Relaxed crystal structures

In3AlP4 (P-43m), relaxed in r2SCAN:
{"group": "P-43m", "cell": {"a": 5.793}, "sites": [["In", "3c", 0, 0.5, 0.5], ["Al", "1a", 0, 0, 0], ["P", "4e", 0.2386, 0.2386, 0.2386]]}
